Relaxed surfaces of FeFOH (R3m)

Miller indices refer to the conventional cell with roughly a = 3.2 Å, c = 14.3 Å. A slab's termination, or an adsorbate's site, needn't be the most stable one. Unless it was free, the lattice is the bulk crystal's, which may come from another functional.

A (0001) slab (12 F, 12 Fe, 12 H and 12 O atoms), relaxed in r2SCAN+rVV10 with the first 16 atoms held:
48
Lattice="5.6214 0 0 0 6.4493 0 0 0 26.2549" pbc="T T F"
F 1.935 0.056 11.661
F 4.746 1.556 11.661
F 1.935 3.281 11.661
F 4.746 4.781 11.661
Fe 3.818 0.017 12.78
Fe 1.007 1.595 12.78
Fe 3.818 3.242 12.78
Fe 1.007 4.82 12.78
O 2.891 1.662 13.615
O 0.081 3.175 13.615
O 2.891 4.886 13.615
O 0.081 6.4 13.615
H 2.91 1.643 14.594
H 0.099 3.194 14.594
H 2.91 4.867 14.594
H 0.099 6.419 14.594
F 3.779 0.037 7.072
F 0.968 1.575 7.072
F 3.779 3.262 7.072
F 0.969 4.799 7.072
Fe 0.033 0.022 8.051
Fe 2.844 1.591 8.051
Fe 0.033 3.246 8.051
Fe 2.844 4.815 8.051
O 4.721 1.664 8.959
O 1.911 3.173 8.959
O 4.721 4.888 8.959
O 1.911 6.398 8.959
H 4.731 1.644 9.933
H 1.92 3.193 9.933
H 4.731 4.869 9.933
H 1.92 6.418 9.933
F 0.117 0.049 16.312
F 2.928 1.563 16.312
F 0.119 3.272 16.314
F 2.93 4.79 16.314
Fe 2.012 0.032 17.395
Fe 4.823 1.581 17.395
Fe 2.012 3.256 17.397
Fe 4.822 4.806 17.397
O 1.084 1.678 18.296
O 3.895 3.158 18.294
O 1.084 4.904 18.294
O 3.895 6.383 18.296
H 1.112 1.672 19.26
H 3.92 3.156 19.259
H 1.109 4.906 19.259
H 3.922 6.39 19.26

A (10-11) slab (16 F, 16 Fe, 16 H and 16 O atoms), relaxed in r2SCAN+rVV10 with the first 20 atoms held:
64
Lattice="6.4493 0 0 0 9.3999 0 0 0 24.7983" pbc="T T F"
Fe 1.629 3.436 11.091
Fe 4.854 3.436 11.091
Fe 3.208 8.136 11.091
Fe 6.432 8.136 11.091
F 3.168 4.33 12.238
F 6.393 4.33 12.238
F 1.668 9.03 12.238
F 4.893 9.03 12.238
H 1.582 1.255 12.561
H 4.807 1.255 12.561
H 0.03 5.955 12.561
H 3.255 5.955 12.561
O 1.563 2.216 12.752
O 4.787 2.216 12.752
O 0.049 6.916 12.752
O 3.274 6.916 12.752
Fe 3.208 2.833 13.837
Fe 6.432 2.833 13.837
Fe 1.629 7.533 13.837
Fe 4.854 7.533 13.837
H 1.592 3.21 6.483
H 4.819 3.221 6.475
H 0.021 7.909 6.483
H 3.243 7.921 6.475
O 1.597 3.875 7.175
O 4.822 3.877 7.176
O 0.015 8.575 7.175
O 3.24 8.577 7.176
Fe 3.213 4.018 8.319
Fe 6.438 4.019 8.319
Fe 1.624 8.719 8.319
Fe 4.849 8.718 8.319
F 3.198 0.214 9.498
F 6.423 0.216 9.498
F 1.639 4.915 9.498
F 4.864 4.914 9.498
H 0.035 1.863 9.788
H 3.259 1.863 9.788
H 1.578 6.563 9.788
H 4.802 6.563 9.788
O 0.044 2.828 9.956
O 3.269 2.828 9.956
O 1.568 7.528 9.956
O 4.793 7.528 9.956
F 1.664 3.831 14.879
F 4.888 3.831 14.879
F 3.173 8.531 14.879
F 6.398 8.531 14.879
H 0.029 0.787 15.378
H 3.254 0.787 15.377
H 1.583 5.487 15.378
H 4.808 5.487 15.377
O 0.04 1.747 15.551
O 3.265 1.747 15.55
O 1.573 6.447 15.551
O 4.797 6.447 15.55
Fe 1.556 2.597 16.643
Fe 4.78 2.597 16.643
Fe 0.057 7.297 16.643
Fe 3.281 7.297 16.643
F 3.115 3.196 17.617
F 6.341 3.197 17.617
F 1.721 7.897 17.617
F 4.946 7.896 17.617
